Relaxed structures: Ti(0001) on TiAl-ended Ti3AlC(001) (antiperovskite structure)

The metal film is strained to fit the substrate, and the learned potential PET-MAD placed it. DFT then relaxed the substrate's upper half and the film's two nearest planes, with the rest of the film rigid.

The substrate's slab alone (14 Al, 14 C and 42 Ti atoms), relaxed in r2SCAN+rVV10:
70
Lattice="4.1604 4.1604 0 -16.6415 12.4811 0 0 0 26.6198" pbc="T T F"
C -2.08 2.08 5.5
C 2.08 2.08 5.5
C -6.24 6.241 5.5
C -2.08 6.241 5.5
C -10.401 10.401 5.5
C -6.24 10.401 5.5
C -10.401 14.562 5.5
Ti 0 2.08 5.815
Ti -2.08 4.16 5.813
Ti 2.08 4.16 5.813
Ti -8.321 6.241 5.815
Ti -4.16 6.241 5.815
Ti 0 6.241 5.815
Ti -10.401 8.321 5.813
Ti -6.241 8.321 5.813
Ti -2.08 8.321 5.813
Ti -12.481 10.401 5.815
Ti -8.321 10.401 5.815
Ti -14.561 12.481 5.813
Ti -10.401 12.481 5.813
Ti -12.481 14.561 5.815
Al 0 0 7.747
Ti -2.08 2.08 7.747
Ti 2.08 2.08 7.747
Al -4.16 4.16 7.747
Al 0 4.16 7.747
Ti -6.241 6.241 7.747
Ti -2.08 6.241 7.747
Al -8.321 8.321 7.747
Al -4.16 8.321 7.747
Ti -10.401 10.401 7.747
Ti -6.241 10.401 7.747
Al -12.481 12.481 7.747
Al -8.321 12.481 7.747
Ti -10.401 14.561 7.747
C -2.08 2.08 9.827
Ti 0 2.08 9.827
C 2.08 2.08 9.827
Ti -2.08 4.16 9.827
Ti 2.08 4.16 9.827
Ti -8.321 6.241 9.827
C -6.241 6.241 9.827
Ti -4.16 6.241 9.827
C -2.08 6.241 9.827
Ti 0 6.241 9.827
Ti -10.401 8.321 9.827
Ti -6.241 8.321 9.827
Ti -2.08 8.321 9.827
Ti -12.481 10.401 9.827
C -10.401 10.401 9.827
Ti -8.321 10.401 9.827
C -6.241 10.401 9.827
Ti -14.561 12.481 9.827
Ti -10.401 12.481 9.827
Ti -12.481 14.561 9.827
C -10.401 14.561 9.827
Al 0 0 11.765
Al -4.16 4.16 11.765
Al 0 4.16 11.765
Al -8.321 8.321 11.765
Al -4.161 8.321 11.765
Al -12.481 12.481 11.765
Al -8.321 12.481 11.765
Ti -2.081 2.08 11.875
Ti 2.08 2.08 11.875
Ti -6.241 6.241 11.875
Ti -2.081 6.241 11.875
Ti -10.401 10.401 11.875
Ti -6.241 10.401 11.875
Ti -10.401 14.561 11.875

The strained film alone (64 Ti atoms), relaxed in r2SCAN+rVV10:
64
Lattice="4.1604 4.1604 0 -16.6415 12.4811 0 0 0 26.6198" pbc="T T F"
Ti -1.304 1.579 14.254
Ti 0.776 3.659 14.254
Ti -2.084 4.439 14.254
Ti -4.944 5.219 14.254
Ti -7.805 5.999 14.254
Ti -0.004 6.519 14.254
Ti -2.864 7.299 14.254
Ti -5.724 8.079 14.254
Ti -8.585 8.859 14.254
Ti -11.445 9.639 14.254
Ti -6.505 10.939 14.254
Ti -9.365 11.72 14.254
Ti -12.225 12.5 14.254
Ti -15.085 13.28 14.254
Ti -10.145 14.58 14.254
Ti -13.005 15.36 14.254
Ti 0.364 1.989 16.396
Ti -2.497 2.769 16.396
Ti 2.444 4.069 16.396
Ti -0.417 4.849 16.396
Ti -3.277 5.629 16.396
Ti -6.137 6.41 16.396
Ti -8.997 7.19 16.396
Ti -1.197 7.71 16.396
Ti -4.057 8.49 16.396
Ti -6.917 9.27 16.396
Ti -9.777 10.05 16.396
Ti -12.638 10.83 16.396
Ti -7.697 12.13 16.396
Ti -10.557 12.91 16.396
Ti -13.418 13.69 16.396
Ti -11.338 15.77 16.396
Ti -1.318 1.59 18.788
Ti 0.762 3.67 18.788
Ti -2.098 4.45 18.788
Ti -4.958 5.231 18.788
Ti -7.819 6.011 18.788
Ti -0.018 6.531 18.788
Ti -2.878 7.311 18.788
Ti -5.738 8.091 18.788
Ti -8.599 8.871 18.788
Ti -11.459 9.651 18.788
Ti -6.519 10.951 18.788
Ti -9.379 11.731 18.788
Ti -12.239 12.511 18.788
Ti -15.099 13.291 18.788
Ti -10.159 14.591 18.788
Ti -13.019 15.371 18.788
Ti 0.329 2.023 21.102
Ti -2.531 2.804 21.102
Ti 2.409 4.104 21.102
Ti -0.451 4.884 21.102
Ti -3.312 5.664 21.102
Ti -6.172 6.444 21.102
Ti -9.032 7.224 21.102
Ti -1.231 7.744 21.102
Ti -4.092 8.524 21.102
Ti -6.952 9.304 21.102
Ti -9.812 10.084 21.102
Ti -12.672 10.864 21.102
Ti -7.732 12.164 21.102
Ti -10.592 12.944 21.102
Ti -13.452 13.725 21.102
Ti -11.372 15.805 21.102
